Relaxed structures: Pm-3m CsBr(110) on Cmcm Gd3NbO7(100)

3 cells of CsBr(110) on 1 of Gd3NbO7(100), with [1-11] along [001]; the film is strained by +1.6% and +0.8% in the plane and −0.6% along its normal. The learned potential PET-MAD placed the film on the substrate, for up to three pairs of terminations. DFT then relaxed up to 6 Å on each side of the interface, with the rest of the substrate held and the rest of the film rigid, and the same atoms of each slab alone.

The interface (18 Br, 18 Cs, 30 Gd, 10 Nb and 70 O atoms), relaxed in r2SCAN+rVV10:
146
Lattice="7.5122 0 0 0 10.5427 0 0 0 50.4" pbc="T T F"
Gd 1.875 3.152 7.462
Gd 5.632 7.391 7.463
O 3.874 3.9 7.667
O 7.394 3.902 7.666
O 0.123 6.66 7.686
O 3.631 6.656 7.683
O 1.874 1.576 8.785
O 5.633 8.964 8.786
Nb 0.005 5.275 8.97
Nb 3.759 5.271 8.968
O 1.88 4.631 9.119
O 5.636 5.907 9.115
O 5.634 1.145 9.31
O 1.879 9.396 9.313
Gd 3.755 0.001 9.441
Gd 0 10.541 9.44
O 3.944 3.967 10.567
O 7.324 3.966 10.564
O 0.185 6.569 10.575
O 3.57 6.57 10.574
Gd 1.878 2.901 10.8
Gd 5.634 7.641 10.801
Gd 5.635 2.582 10.954
Gd 1.879 7.958 10.956
O 0.342 1.282 11.294
O 3.411 1.282 11.294
O 4.099 9.261 11.294
O 7.168 9.26 11.296
Nb 0 0 12.76
Nb 3.756 0 12.76
O 5.634 0.698 12.76
O 5.634 3.838 12.76
O 1.878 3.906 12.76
Gd 0 5.271 12.76
Gd 3.756 5.271 12.76
O 5.634 6.637 12.76
O 1.878 6.705 12.76
O 1.878 9.845 12.76
O 0.239 1.304 14.22
O 3.517 1.304 14.22
O 3.995 9.238 14.22
O 7.274 9.238 14.22
Gd 5.634 2.444 14.485
Gd 1.878 8.098 14.485
Gd 1.878 2.827 14.75
Gd 5.634 7.716 14.75
O 3.995 3.967 15.015
O 7.274 3.967 15.015
O 0.239 6.576 15.015
O 3.517 6.576 15.015
Gd 0 0 16.475
Gd 3.756 0 16.475
O 1.878 1.433 16.475
O 5.634 1.366 16.475
O 1.878 4.574 16.475
Nb 0 5.271 16.475
Nb 3.756 5.271 16.475
O 5.634 5.969 16.475
O 5.634 9.11 16.475
O 1.878 9.177 16.475
O 3.995 3.967 17.934
O 7.274 3.967 17.934
O 0.239 6.576 17.934
O 3.517 6.576 17.934
Gd 1.878 2.827 18.199
Gd 5.634 7.716 18.199
Gd 5.634 2.444 18.465
Gd 1.878 8.098 18.465
O 0.239 1.304 18.73
O 3.517 1.304 18.73
O 3.995 9.238 18.73
O 7.274 9.238 18.73
Nb 7.507 0.002 20.159
O 5.634 0.727 20.219
O 5.655 3.843 20.176
O 1.855 3.883 20.194
Gd 0.002 5.266 20.224
Gd 3.751 5.27 20.242
O 1.857 6.699 20.177
O 5.656 6.659 20.194
O 1.879 9.819 20.215
Nb 3.749 10.541 20.156
O 3.424 1.282 21.647
O 0.316 1.281 21.659
O 4.087 9.268 21.651
O 7.209 9.268 21.664
Gd 5.611 2.552 21.995
Gd 1.893 7.983 22.002
Gd 1.856 2.901 22.207
Gd 5.66 7.647 22.177
O 3.902 3.994 22.292
O 3.599 6.558 22.321
O 7.289 3.972 22.461
O 0.226 6.563 22.477
Gd 3.739 0.013 23.527
Gd 0.026 0.019 23.56
O 5.635 1.214 23.793
O 5.637 5.888 23.843
O 1.883 9.32 23.802
O 1.869 4.658 23.9
Nb 3.764 5.25 23.918
Nb 7.504 5.247 24.047
O 1.926 1.567 24.147
O 5.626 9.023 24.144
O 4.023 3.796 25.078
O 3.537 6.651 25.183
O 7.39 3.857 25.373
O 0.053 6.592 25.423
Gd 5.54 7.466 25.545
Gd 1.954 3.112 25.651
Cs 5.427 1.849 26.736
Cs 1.887 8.197 27.035
Br 1.278 1.174 27.692
Br 3.002 4.733 28.039
Cs 6.916 5.057 28.14
Br 5.585 8.693 28.069
Br 5.835 3.042 30.802
Cs 2.12 2.924 30.935
Br 0.674 6.651 30.928
Cs 4.341 6.638 30.969
Br 3.254 10.061 30.981
Cs 7.059 10.141 30.955
Br 0.745 1.304 33.91
Cs 4.502 1.304 33.91
Br 3.249 4.819 33.91
Cs 7.006 4.819 33.91
Cs 1.998 8.333 33.91
Br 5.754 8.333 33.91
Cs 1.998 3.061 36.912
Br 5.754 3.061 36.912
Br 0.745 6.576 36.912
Cs 4.502 6.576 36.912
Br 3.249 10.09 36.912
Cs 7.006 10.09 36.912
Br 0.738 1.3 39.929
Cs 4.513 1.312 39.924
Br 3.242 4.814 39.929
Cs 7.016 4.826 39.924
Cs 2.008 8.341 39.924
Br 5.746 8.329 39.929
Cs 1.999 3.062 42.915
Br 5.754 3.06 42.927
Br 0.746 6.574 42.927
Cs 4.503 6.577 42.915
Br 3.25 10.088 42.927
Cs 7.008 10.091 42.915

The strained slab of Pm-3m CsBr(110) alone (18 Br and 18 Cs atoms), relaxed in r2SCAN+rVV10:
36
Lattice="7.5122 0 0 0 10.5427 0 0 0 28.8" pbc="T T F"
Br 0.739 1.307 6.873
Cs 4.494 1.303 6.879
Br 3.246 4.82 6.877
Cs 7.004 4.832 6.903
Cs 1.997 8.33 6.888
Br 5.752 8.33 6.872
Cs 1.995 3.057 9.886
Br 5.752 3.057 9.873
Br 0.747 6.574 9.878
Cs 4.506 6.568 9.888
Br 3.247 10.084 9.868
Cs 7.005 10.087 9.883
Br 0.747 1.298 12.91
Cs 4.503 1.298 12.91
Br 3.251 4.812 12.91
Cs 7.007 4.812 12.91
Cs 1.999 8.326 12.91
Br 5.755 8.326 12.91
Cs 1.999 3.055 15.913
Br 5.755 3.055 15.913
Br 0.747 6.569 15.913
Cs 4.503 6.569 15.913
Br 3.251 10.083 15.913
Cs 7.007 10.083 15.913
Br 0.739 1.294 18.93
Cs 4.514 1.306 18.925
Br 3.243 4.808 18.93
Cs 7.018 4.82 18.925
Cs 2.01 8.334 18.925
Br 5.747 8.322 18.93
Cs 2.001 3.056 21.916
Br 5.755 3.054 21.928
Br 0.747 6.568 21.928
Cs 4.505 6.57 21.916
Br 3.251 10.082 21.928
Cs 7.009 10.084 21.916

The interface (18 Br, 18 Cs, 30 Gd, 10 Nb and 70 O atoms), relaxed in r2SCAN+rVV10:
146
Lattice="7.5122 0 0 0 10.5427 0 0 0 50.4" pbc="T T F"
O 7.463 9.856 7.143
Gd 6.602 8.081 7.382
Gd 1.891 3.354 7.482
O 3.684 4.6 7.467
O 7.458 4.152 7.629
O 0.633 6.842 8.225
O 1.923 1.734 8.79
O 5.418 8.884 8.911
O 5.644 6.01 8.971
Gd 0.153 0.171 9.102
Nb 0.011 5.308 9.139
Nb 3.892 5.193 9.237
O 5.669 1.207 9.332
O 1.929 4.581 9.314
O 1.945 9.504 9.489
Gd 3.875 10.472 9.486
O 3.493 6.618 10.449
O 4.106 3.902 10.534
O 7.315 3.943 10.598
O 0.08 6.518 10.811
Gd 5.645 7.71 10.812
Gd 1.867 2.825 10.852
Gd 1.73 8.036 11.019
Gd 5.763 2.407 11.094
O 3.476 1.3 11.347
O 7.185 9.268 11.348
O 0.343 1.33 11.383
O 4.107 9.238 11.407
Nb 0 0 12.816
Nb 3.756 0 12.816
O 5.634 0.698 12.816
O 5.634 3.838 12.816
O 1.878 3.906 12.816
Gd 0 5.271 12.816
Gd 3.756 5.271 12.816
O 5.634 6.637 12.816
O 1.878 6.705 12.816
O 1.878 9.845 12.816
O 0.239 1.304 14.276
O 3.517 1.304 14.276
O 3.995 9.238 14.276
O 7.274 9.238 14.276
Gd 5.634 2.444 14.541
Gd 1.878 8.098 14.541
Gd 1.878 2.827 14.807
Gd 5.634 7.716 14.807
O 3.995 3.967 15.072
O 7.274 3.967 15.072
O 0.239 6.576 15.072
O 3.517 6.576 15.072
Gd 0 0 16.531
Gd 3.756 0 16.531
O 1.878 1.433 16.531
O 5.634 1.366 16.531
O 1.878 4.574 16.531
Nb 0 5.271 16.531
Nb 3.756 5.271 16.531
O 5.634 5.969 16.531
O 5.634 9.11 16.531
O 1.878 9.177 16.531
O 3.995 3.967 17.991
O 7.274 3.967 17.991
O 0.239 6.576 17.991
O 3.517 6.576 17.991
Gd 1.878 2.827 18.256
Gd 5.634 7.716 18.256
Gd 5.634 2.444 18.521
Gd 1.878 8.098 18.521
O 0.239 1.304 18.787
O 3.517 1.304 18.787
O 3.995 9.238 18.787
O 7.274 9.238 18.787
Gd 0.015 5.278 20
Nb 7.497 0.01 20.238
O 5.665 6.616 20.236
O 1.867 6.665 20.211
O 1.882 9.824 20.249
Nb 3.747 0.002 20.256
O 5.623 0.734 20.274
O 5.737 3.82 20.28
O 1.788 3.85 20.287
Gd 3.745 5.226 20.355
O 4.12 9.195 21.633
O 0.311 1.257 21.685
O 7.256 9.214 21.703
O 3.422 1.213 21.796
Gd 1.999 8.105 21.961
Gd 5.519 2.447 22.066
Gd 5.656 7.665 22.228
Gd 1.835 2.799 22.338
O 3.846 3.961 22.338
O 3.58 6.532 22.402
O 0.354 6.567 22.535
O 7.184 3.76 22.953
Gd 0.061 10.442 23.717
O 5.732 1.119 23.765
O 5.685 5.952 23.822
O 1.955 9.259 23.783
Nb 0.105 5.318 23.879
Nb 3.773 5.283 23.981
Gd 3.892 10.403 23.967
O 1.898 4.537 24.136
O 1.575 1.578 24.248
O 5.644 8.847 24.223
O 4.351 3.82 25.038
O 3.604 6.569 25.337
O 7.436 5.865 25.672
Gd 5.677 7.276 25.733
Gd 2.714 2.55 25.768
O 3.814 0.808 25.968
Cs 6.373 2.401 26.428
Br 7.344 9.506 27.034
Cs 1.573 6.411 27.977
Cs 3.628 9.961 28.366
Br 1.985 2.874 28.476
Br 5.14 6.499 28.48
Br 4.942 1.097 31.252
Cs 3.801 4.599 31.266
Br 2.389 8.203 31.258
Cs 1.077 1.207 31.41
Br 0.012 4.707 31.378
Cs 6.249 8.145 31.375
Br 2.453 2.907 34.297
Cs 6.209 2.907 34.297
Cs 1.201 6.422 34.297
Br 4.957 6.422 34.297
Cs 3.705 9.936 34.297
Br 7.462 9.936 34.297
Cs 1.201 1.15 37.3
Br 4.957 1.15 37.3
Cs 3.705 4.665 37.3
Br 7.462 4.665 37.3
Br 2.453 8.179 37.3
Cs 6.209 8.179 37.3
Br 2.446 2.903 40.317
Cs 6.22 2.915 40.312
Cs 1.212 6.429 40.312
Br 4.95 6.418 40.317
Cs 3.716 9.944 40.312
Br 7.454 9.932 40.317
Br 4.958 1.149 43.315
Cs 1.203 1.151 43.303
Cs 3.707 4.666 43.303
Br 7.462 4.663 43.315
Br 2.454 8.177 43.315
Cs 6.211 8.18 43.303

The interface (18 Br, 18 Cs, 30 Gd, 10 Nb and 70 O atoms), relaxed in r2SCAN+rVV10:
146
Lattice="7.5122 0 0 0 10.5427 0 0 0 50.4" pbc="T T F"
Gd 1.883 7.858 7.161
Gd 1.874 3.069 7.266
O 3.886 3.815 7.448
O 7.38 3.822 7.443
O 0.397 6.562 7.504
O 3.361 6.551 7.494
O 1.871 1.453 8.55
Nb 3.816 5.159 8.758
Nb 7.456 5.162 8.762
O 1.882 9.184 8.781
O 5.632 9.16 8.767
O 1.878 4.507 8.909
O 5.635 5.748 8.905
O 5.635 1.259 9.057
Gd 3.902 10.514 9.201
Gd 7.367 10.515 9.201
O 0.206 6.558 10.312
O 3.548 6.56 10.307
O 7.34 3.948 10.371
O 3.928 3.95 10.373
Gd 5.634 7.624 10.377
Gd 1.879 2.866 10.576
Gd 5.634 2.575 10.771
Gd 1.879 7.939 10.795
O 0.304 1.277 11.057
O 3.45 1.277 11.056
O 4.032 9.232 11.069
O 7.236 9.232 11.068
Nb 0 0 12.527
Nb 3.756 0 12.527
O 5.634 0.698 12.527
O 5.634 3.838 12.527
O 1.878 3.906 12.527
Gd 0 5.271 12.527
Gd 3.756 5.271 12.527
O 5.634 6.637 12.527
O 1.878 6.705 12.527
O 1.878 9.845 12.527
O 0.239 1.304 13.987
O 3.517 1.304 13.987
O 3.995 9.238 13.987
O 7.274 9.238 13.987
Gd 5.634 2.444 14.252
Gd 1.878 8.098 14.252
Gd 1.878 2.827 14.517
Gd 5.634 7.716 14.517
O 3.995 3.967 14.783
O 7.274 3.967 14.783
O 0.239 6.576 14.783
O 3.517 6.576 14.783
Gd 0 0 16.242
Gd 3.756 0 16.242
O 1.878 1.433 16.242
O 5.634 1.366 16.242
O 1.878 4.574 16.242
Nb 0 5.271 16.242
Nb 3.756 5.271 16.242
O 5.634 5.969 16.242
O 5.634 9.11 16.242
O 1.878 9.177 16.242
O 3.995 3.967 17.702
O 7.274 3.967 17.702
O 0.239 6.576 17.702
O 3.517 6.576 17.702
Gd 1.878 2.827 17.967
Gd 5.634 7.716 17.967
Gd 5.634 2.444 18.232
Gd 1.878 8.098 18.232
O 0.239 1.304 18.497
O 3.517 1.304 18.497
O 3.995 9.238 18.497
O 7.274 9.238 18.497
Gd 0.041 5.326 19.803
Nb 7.511 0.004 19.936
O 5.617 6.632 19.932
O 1.929 6.658 19.891
Nb 3.733 10.524 19.936
O 5.624 0.702 19.969
O 1.784 3.829 20.045
O 5.755 3.83 20.001
O 1.869 9.804 19.973
Gd 3.745 5.2 20.097
O 0.265 1.265 21.427
O 3.429 1.265 21.438
O 4.065 9.221 21.385
O 7.239 9.196 21.416
Gd 5.562 2.472 21.7
Gd 1.88 7.891 21.734
Gd 5.66 7.601 21.944
O 0.198 6.326 22.022
O 3.898 3.927 22.12
O 3.616 6.503 22.118
Gd 1.802 2.857 22.208
O 7.08 3.627 23.015
Gd 0.076 10.429 23.342
Gd 3.668 10.487 23.313
O 1.91 9.19 23.494
O 5.633 1.197 23.594
O 1.906 4.731 23.683
O 5.678 5.98 23.656
Nb 3.788 5.265 23.753
O 1.778 1.342 23.864
Nb 0.141 5.496 23.917
O 5.492 9.023 23.89
O 0.198 7.154 24.78
O 4.366 3.837 24.876
Gd 6.231 2.809 24.968
O 3.55 6.617 25.032
Gd 5.557 7.51 25.35
O 7.306 4.61 25.569
Cs 2.407 2.506 26.523
Cs 1.824 8.178 27.02
Br 6.725 1.083 27.167
Br 5.441 8.257 28.069
Cs 6.462 4.862 28.522
Br 2.692 5.169 28.519
Br 2.609 10.35 30.951
Cs 6.403 10.313 31.028
Br 5.3 3.224 31.308
Cs 1.601 3.271 31.338
Br 0.117 6.823 31.255
Cs 3.858 6.934 31.288
Br 0.197 1.556 34.2
Cs 3.953 1.556 34.2
Br 2.701 5.071 34.2
Cs 6.457 5.071 34.2
Cs 1.449 8.585 34.2
Br 5.205 8.585 34.2
Cs 1.449 3.313 37.202
Br 5.205 3.313 37.202
Br 0.197 6.828 37.202
Cs 3.953 6.828 37.202
Br 2.701 10.342 37.202
Cs 6.457 10.342 37.202
Br 0.189 1.552 40.219
Cs 3.964 1.564 40.214
Br 2.693 5.066 40.219
Cs 6.468 5.078 40.214
Cs 1.46 8.592 40.214
Br 5.197 8.581 40.219
Cs 1.45 3.314 43.205
Br 5.205 3.312 43.217
Br 0.197 6.826 43.217
Cs 3.954 6.829 43.205
Br 2.701 10.34 43.217
Cs 6.459 10.343 43.205
